Relaxed point defects in Ag2MgGeSe4 (I-4)

Each is one defect in a periodic cell, named by the atoms that it adds and removes. Nearby atoms may have rearranged, and its site needn't be the most stable one. Unless it was free, the lattice is the bulk crystal's, which may come from another functional.

Mg in place of one Ag atom (Ag11Ge6Mg7Se24, charge +1), relaxed in r2SCAN+rVV10:
48
Lattice="2.9985 -8.9955 -5.6561 2.9985 8.9955 -5.6561 8.9955 -2.9985 5.6561" pbc="T T T"
Ag 6.029 -2.999 -8.504
Ge 9.004 -0.045 -8.486
Se 4.41 -4.619 -7.131
Se 7.579 -1.353 -7.126
Se 4.413 1.363 -7.138
Mg 6.012 -5.975 -5.681
Ag 3.009 -2.978 -5.654
Ag 8.978 -3.007 -5.653
Mg 5.989 0.003 -5.643
Mg 6.027 5.968 -5.637
Se 4.636 -7.637 -4.247
Se 7.341 -4.404 -4.181
Se 13.362 -4.382 -4.235
Se 4.637 -1.59 -4.176
Se 10.635 -1.589 -4.211
Se 7.355 1.596 -4.189
Se 4.65 4.382 -4.197
Ag 2.984 -6.007 -2.866
Ag 9.001 -5.995 -2.835
Ge 5.988 -3.004 -2.829
Ge 11.994 -2.955 -2.842
Ag 2.987 -0.021 -2.793
Ag 8.965 -0.028 -2.827
Ge 5.998 2.984 -2.829
Ge 11.944 2.99 -2.835
Ag 8.997 5.98 -2.779
Se 7.37 -7.629 -1.5
Se 4.57 -4.369 -1.501
Se 10.621 -4.349 -1.512
Se 7.384 -1.662 -1.456
Se 4.589 1.641 -1.469
Se 10.575 1.62 -1.478
Se 7.386 4.338 -1.452
Se 10.622 -10.348 -1.418
Se 1.364 -1.648 -1.415
Mg 8.965 -8.952 0.004
Ag 5.985 -5.978 0.002
Mg 9.01 -3.012 -0.033
Ag 6.002 0.014 -0.006
Ag 11.992 -0.008 0
Mg 8.973 2.961 -0.013
Mg 11.986 5.99 -0.005
Se 10.338 -7.362 1.467
Se 7.635 -4.575 1.468
Se 4.38 -1.416 1.477
Se 10.362 -1.431 1.472
Se 7.651 1.372 1.493
Ge 9.046 -0.001 2.82

Ge in place of one Se atom (Ag12Ge7Mg6Se23, charge -2), relaxed in r2SCAN+rVV10:
48
Lattice="2.9985 -8.9955 -5.6561 2.9985 8.9955 -5.6561 8.9955 -2.9985 5.6561" pbc="T T T"
Ag 5.671 -2.815 -8.287
Ag 6.082 3.064 -8.227
Se 7.685 -1.413 -7.187
Se 4.294 1.331 -7.182
Se 4.273 -4.667 -6.994
Se 7.512 3.798 -6.174
Mg 5.896 -0.137 -5.901
Mg 6.032 -5.983 -5.646
Ag 9.02 -3.066 -5.57
Ag 3.063 3.076 -5.633
Mg 5.932 5.66 -5.494
Ag 9.603 2.2 -5.145
Ge 7.093 1.786 -4.671
Se 13.295 -4.314 -4.289
Se 7.156 -4.249 -4.23
Se 4.656 -1.477 -4.205
Se 10.587 -1.466 -4.239
Se 4.665 -7.548 -4.128
Se 4.359 4.517 -3.891
Ag 8.814 0.449 -3.197
Ag 8.932 -5.785 -3.127
Ge 6.057 -9.047 -2.903
Ge 11.889 -2.934 -2.931
Ge 5.948 3.003 -2.903
Ag 3.056 0.071 -2.821
Ge 5.761 -2.992 -2.549
Se 7.633 -7.705 -1.697
Se 7.582 -1.443 -1.74
Se 10.507 -4.317 -1.564
Se 10.616 -10.436 -1.522
Se 10.648 1.68 -1.511
Se 7.388 4.375 -1.496
Se 1.604 -1.736 -1.41
Se 4.64 1.656 -1.388
Mg 8.98 -2.821 -0.132
Ag 6.127 -0.123 -0.062
Mg 8.992 3.008 -0.08
Mg 9.099 -8.998 -0.022
Ag 11.938 -5.801 0.046
Ag 0.167 -0.013 -0.04
Se 4.337 -1.472 1.319
Se 7.81 -4.609 1.397
Se 7.658 1.424 1.445
Se 10.48 -7.432 1.533
Se 10.366 -1.376 1.477
Ag 5.997 -3.081 2.715
Ge 8.985 0.008 2.823
Ge 9.127 -5.966 2.853

Ge in place of one Se atom (Ag12Ge7Mg6Se23, charge -1, atomic moments summing to 0.6 μB), relaxed in r2SCAN+rVV10:
48
Lattice="2.9985 -8.9955 -5.6561 2.9985 8.9955 -5.6561 8.9955 -2.9985 5.6561" pbc="T T T"
Ag 6.016 2.966 -8.375
Ag 5.677 -2.806 -8.25
Se 7.744 -1.461 -7.168
Se 4.304 1.324 -7.146
Se 4.251 -4.647 -6.968
Se 7.347 3.676 -6.202
Mg 5.942 -0.203 -5.929
Mg 6.007 -5.962 -5.632
Ag 3.021 -2.688 -5.594
Ag 9.047 -3.133 -5.516
Mg 5.914 5.667 -5.471
Ag 9.596 2.322 -5.248
Ge 7.1 1.839 -4.589
Se 13.295 -4.324 -4.266
Se 10.648 -1.488 -4.276
Se 7.141 -4.244 -4.202
Se 4.681 -7.585 -4.143
Se 4.71 -1.411 -4.13
Se 4.299 4.506 -3.914
Ag 8.893 0.396 -3.276
Ag 8.923 -5.797 -3.135
Ge 6.073 -9.071 -2.91
Ge 11.9 -2.949 -2.899
Ag 3.016 0.085 -2.776
Ge 5.863 3.041 -2.849
Ge 5.8 -2.964 -2.509
Se 7.627 -1.424 -1.754
Se 7.642 -7.736 -1.689
Se 10.498 -4.323 -1.561
Se 10.594 1.673 -1.588
Se 10.639 -10.446 -1.521
Se 7.391 4.372 -1.524
Se 1.586 -1.755 -1.403
Se 4.623 1.657 -1.347
Mg 8.991 -2.811 -0.123
Ag 6.16 -0.128 -0.079
Mg 8.978 3.006 -0.072
Mg 9.165 -8.993 -0.028
Ag 0.155 -0.034 -0.034
Ag 11.98 0.082 -0.016
Se 4.349 -1.473 1.286
Se 7.793 -4.577 1.419
Se 10.515 -7.375 1.492
Se 10.368 -1.37 1.492
Se 7.648 1.424 1.452
Ag 5.987 -3.025 2.725
Ge 9.127 -5.965 2.831
Ge 8.988 0.021 2.833

Ge in place of one Ag atom (Ag11Ge7Mg6Se24, charge +3), relaxed in r2SCAN+rVV10:
48
Lattice="2.9985 -8.9955 -5.6561 2.9985 8.9955 -5.6561 8.9955 -2.9985 5.6561" pbc="T T T"
Ag 6.053 -3.032 -8.507
Ge 9.001 -0.16 -8.418
Se 4.411 -4.604 -7.146
Se 7.544 -1.405 -7.07
Se 4.459 1.416 -7.138
Mg 6.003 -5.978 -5.737
Ag 3.015 -2.963 -5.67
Ag 3.014 3.004 -5.657
Ge 3.003 8.987 -5.655
Ag 8.935 -3.062 -5.59
Mg 5.979 0.019 -5.599
Mg 6.036 5.992 -5.577
Se 4.515 -7.701 -4.271
Se 13.49 -4.318 -4.283
Se 7.279 -4.454 -4.159
Se 4.609 -1.592 -4.164
Se 10.616 -1.572 -4.238
Se 7.371 1.606 -4.175
Se 4.66 4.378 -4.194
Ag 2.96 -5.948 -2.899
Ge 11.811 3.01 -2.88
Ag 8.981 -6 -2.841
Ge 5.962 -3.011 -2.823
Ge 12.012 -2.832 -2.838
Ag 8.918 -0.056 -2.819
Ag 3.058 0.003 -2.778
Ge 6.015 2.987 -2.817
Ag 8.988 5.953 -2.743
Se 10.709 -4.381 -1.626
Se 7.318 -7.62 -1.525
Se 4.507 -4.353 -1.51
Se 10.563 1.594 -1.486
Se 10.697 -10.454 -1.362
Se 7.376 -1.699 -1.447
Se 1.3 -1.509 -1.397
Se 4.623 1.637 -1.441
Se 7.379 4.344 -1.413
Mg 9.069 -3.059 -0.123
Mg 8.942 -8.898 0.042
Ag 5.944 -5.95 -0.014
Ag 6.055 0.02 -0.01
Mg 8.958 2.919 -0.032
Se 7.592 -4.52 1.413
Se 10.422 -1.49 1.426
Se 10.324 -7.268 1.478
Se 4.431 -1.407 1.506
Se 7.666 1.33 1.553
Ge 9.165 -0.032 2.761

Ge in place of one Ag atom (Ag11Ge7Mg6Se24, charge +2, atomic moments summing to 0.7 μB), relaxed in r2SCAN+rVV10:
48
Lattice="2.9985 -8.9955 -5.6561 2.9985 8.9955 -5.6561 8.9955 -2.9985 5.6561" pbc="T T T"
Ag 6.062 -3.033 -8.491
Ge 9.014 -0.093 -8.43
Se 4.41 -4.62 -7.142
Se 7.565 -1.373 -7.089
Se 4.432 1.384 -7.141
Mg 6.007 -5.978 -5.706
Ag 3.031 -2.961 -5.68
Ag 3.002 2.994 -5.661
Ag 8.94 -3.036 -5.608
Mg 5.987 0.02 -5.621
Mg 6.038 5.982 -5.589
Se 4.612 -7.652 -4.217
Se 7.307 -4.436 -4.159
Se 13.394 -4.403 -4.206
Se 4.629 -1.587 -4.174
Se 10.637 -1.595 -4.23
Se 7.368 1.6 -4.174
Se 4.655 4.372 -4.2
Ag 2.967 -5.981 -2.889
Ge 11.899 2.981 -2.87
Ag 8.988 -6.012 -2.832
Ge 5.973 -3.006 -2.824
Ge 11.991 -2.911 -2.826
Ag 8.944 -0.06 -2.83
Ag 3.038 0.003 -2.792
Ge 6.006 2.983 -2.823
Ag 8.986 5.955 -2.764
Se 10.611 -10.345 -1.455
Se 7.341 -7.611 -1.481
Se 4.524 -4.352 -1.51
Se 10.64 -4.364 -1.549
Se 4.608 1.64 -1.45
Se 10.578 1.599 -1.497
Se 7.376 -1.678 -1.449
Se 1.376 -1.62 -1.447
Se 7.369 4.352 -1.434
Mg 9.029 -3.028 -0.064
Mg 8.973 2.949 -0.057
Mg 8.953 -8.923 0.025
Ag 5.941 -5.933 0.004
Ag 6.029 0.015 -0.002
Ge 11.98 5.984 -0.011
Se 10.352 -7.323 1.449
Se 7.625 -4.557 1.449
Se 10.387 -1.453 1.449
Se 4.407 -1.402 1.501
Se 7.663 1.381 1.495
Ge 9.093 0.004 2.769

Ge in place of one Mg atom (Ag24Ge13Mg11Se48, charge +2), relaxed in r2SCAN+rVV10:
96
Lattice="-8.9955 -8.9955 -5.6561 8.9955 -8.9955 -5.6561 5.997 -5.997 11.3122" pbc="T T T"
Se 1.587 -16.551 -9.837
Ag 0.046 -14.902 -8.428
Se -4.395 -13.357 -7.099
Se 1.635 -13.306 -7.053
Se 1.507 -19.289 -7.035
Ag -2.961 -14.985 -5.653
Mg 5.986 -11.981 -5.666
Ag 3.046 -15.003 -5.642
Mg 0.047 -11.907 -5.639
Ag -3.125 -9.063 -5.551
Se 1.309 -16.486 -4.277
Se 4.684 -19.601 -4.246
Se -1.332 -13.553 -4.221
Se 4.637 -13.576 -4.166
Se 7.395 -10.424 -4.167
Se 1.408 -10.277 -4.227
Se -1.373 -7.601 -4.223
Se -4.75 -10.433 -4.067
Se 4.736 -7.535 -4.104
Ag 3.068 -18.011 -2.882
Ag 2.961 -11.931 -2.887
Ag -2.951 -5.961 -2.855
Ge -0.091 -14.999 -2.838
Ge 5.985 -15.007 -2.83
Ag 8.945 -12.064 -2.752
Ag -2.949 -11.978 -2.801
Ge 5.996 -9.082 -2.832
Ge -6.012 -8.876 -2.819
Ge 0.01 -8.946 -2.842
Ag 2.966 -5.979 -2.806
Se 1.456 -13.736 -1.579
Se 4.599 -22.333 -1.517
Se -1.436 -16.389 -1.497
Se 4.571 -16.369 -1.489
Se -1.337 -10.352 -1.484
Se -4.555 -7.624 -1.463
Se 1.38 -7.603 -1.452
Se -1.392 -4.327 -1.46
Se 7.358 -13.685 -1.406
Se 4.573 -10.343 -1.442
Se 7.496 -7.689 -1.395
Ag 0.085 -12.078 -0.104
Mg 3.063 -20.968 -0.008
Ag -0.006 -17.971 0.021
Ag 5.981 -17.997 -0.009
Mg 8.988 -15.052 0.004
Mg 3.015 -15.015 0.024
Ag 5.978 -11.975 0.015
Mg -2.937 -9.007 -0.019
Mg 2.937 -8.99 0.009
Ge 8.993 -8.994 0.001
Ag 0.006 -5.945 0.037
Mg 2.97 -2.995 -0.011
Se -1.607 -13.394 1.429
Se 10.36 -13.411 1.438
Se 1.632 -10.646 1.446
Se 7.694 -10.491 1.399
Se 4.301 -7.35 1.408
Se 4.374 -19.39 1.521
Se 1.655 -16.595 1.489
Se 7.63 -16.611 1.492
Se 4.371 -13.406 1.485
Se -1.637 -7.386 1.47
Se 1.628 -4.545 1.517
Ag 5.966 -15.063 2.846
Ag 0.022 -14.962 2.829
Ag 12.01 -15.023 2.814
Ge -2.964 -11.999 2.791
Ge 2.995 -12.01 2.834
Ge 9.106 -11.985 2.828
Ag 0.028 -9.005 2.8
Ag 5.9 -8.946 2.759
Ge 2.986 -5.978 2.838
Ge 2.999 -17.989 2.864
Ge 9.016 -17.968 2.859
Se 7.576 -13.264 4.096
Se 4.418 -10.631 4.144
Se 10.382 -16.58 4.224
Se 1.606 -13.34 4.226
Se -1.6 -10.626 4.16
Se 10.438 -10.593 4.188
Se 1.617 -7.366 4.185
Se 4.417 -4.632 4.171
Se 4.348 -16.616 4.257
Ag 9.03 -14.786 5.639
Mg -0.017 -11.964 5.649
Ag 3.007 -3.022 5.649
Mg 5.986 -11.969 5.66
Ag 2.993 -9.048 5.658
Mg 5.996 -5.996 5.664
Se 7.35 -10.389 7.125
Se 4.645 -7.609 7.098
Se 1.342 -10.399 7.153
Ge 5.999 -8.977 8.483
Se 7.409 -7.619 9.828
Ag 5.969 -5.987 11.271

One Ag vacancy (Ag23Ge12Mg12Se48, charge -1), relaxed in r2SCAN+rVV10:
95
Lattice="-8.9955 -8.9955 -5.6561 8.9955 -8.9955 -5.6561 5.997 -5.997 11.3122" pbc="T T T"
Se 1.563 -16.849 -10.05
Ag 0.136 -15.14 -8.661
Se 1.599 -19.364 -7.151
Se 1.573 -13.366 -7.204
Se -4.42 -13.295 -7.093
Mg 0.023 -17.981 -5.693
Ag 2.993 -14.943 -5.67
Mg 0.028 -12.012 -5.673
Mg -6.063 -11.893 -5.7
Mg 6.092 -11.933 -5.611
Se 7.457 -10.137 -4.417
Se 4.653 -19.633 -4.151
Se 1.381 -16.401 -4.187
Se -1.33 -13.606 -4.195
Se 4.686 -13.564 -4.202
Se -4.625 -10.427 -4.168
Se 1.371 -10.392 -4.202
Se -1.339 -7.607 -4.206
Se 4.653 -7.564 -4.178
Ag 8.881 -11.823 -2.992
Ge -6.023 -8.988 -2.883
Ge 6.063 -8.995 -2.9
Ag -3.013 -6.005 -2.854
Ag 3.042 -17.987 -2.81
Ge 0.019 -15.007 -2.826
Ge 6.023 -14.97 -2.827
Ag -2.973 -12.025 -2.804
Ag 3.026 -11.986 -2.836
Ge 0.01 -8.997 -2.829
Ag 3.011 -5.979 -2.816
Se -1.382 -16.357 -1.458
Se 1.42 -13.641 -1.472
Se 7.464 -13.594 -1.526
Se -1.396 -10.34 -1.455
Se 4.667 -10.346 -1.506
Se -4.624 -7.646 -1.487
Se 1.409 -7.644 -1.459
Se 7.432 -7.619 -1.505
Se -1.422 -4.368 -1.479
Se 4.631 -16.317 -1.443
Se 4.867 -22.431 -1.249
Ag 0.057 -17.982 0.024
Ag 6.002 -18.035 0.024
Mg 2.996 -14.995 0.023
Mg 9.025 -14.951 0.004
Ag -0.002 -12.009 0.021
Ag 6.029 -12.007 -0.003
Ag 11.96 -12 0.016
Mg -3.04 -9.007 0.006
Mg 3.056 -9.001 -0.037
Ag 0.029 -5.955 0.022
Ag 6.001 -6.003 -0.032
Se 7.669 -16.577 1.45
Se 1.692 -10.587 1.447
Se 4.347 -19.425 1.485
Se 1.632 -16.546 1.543
Se -1.623 -13.413 1.503
Se 4.371 -13.392 1.472
Se 7.692 -10.59 1.467
Se -1.658 -7.399 1.451
Se 4.367 -7.395 1.468
Se 1.656 -4.541 1.485
Se 10.394 -13.432 1.553
Ge 3.008 -17.997 2.834
Ge 9.021 -17.981 2.822
Ag 6.029 -14.995 2.832
Ge 3.004 -12.001 2.842
Ag 0.036 -8.975 2.798
Ag 6.01 -9.01 2.821
Ge 3.007 -5.972 2.817
Ge -2.988 -12.031 2.897
Ge 9.03 -11.985 2.853
Ag -0.15 -15.116 2.991
Ag 12.167 -14.868 3.003
Se 4.415 -16.64 4.195
Se 10.45 -16.647 4.174
Se 1.561 -13.344 4.169
Se 7.603 -13.314 4.212
Se 10.448 -10.658 4.218
Se -1.554 -10.624 4.174
Se 4.414 -10.642 4.197
Se 1.61 -7.33 4.185
Se 4.411 -4.658 4.215
Ag 2.952 -14.992 5.639
Ag 9.052 -14.991 5.634
Mg 12.076 -12.076 5.613
Mg -0.081 -12.063 5.702
Mg 6.025 -11.955 5.701
Ag 3.006 -8.987 5.669
Mg 6.011 -6.014 5.696
Se 1.32 -10.417 7.089
Se 7.371 -10.345 7.163
Se 4.63 -7.586 7.163
Ge 6.005 -8.96 8.551
Se 7.13 -7.545 10.059
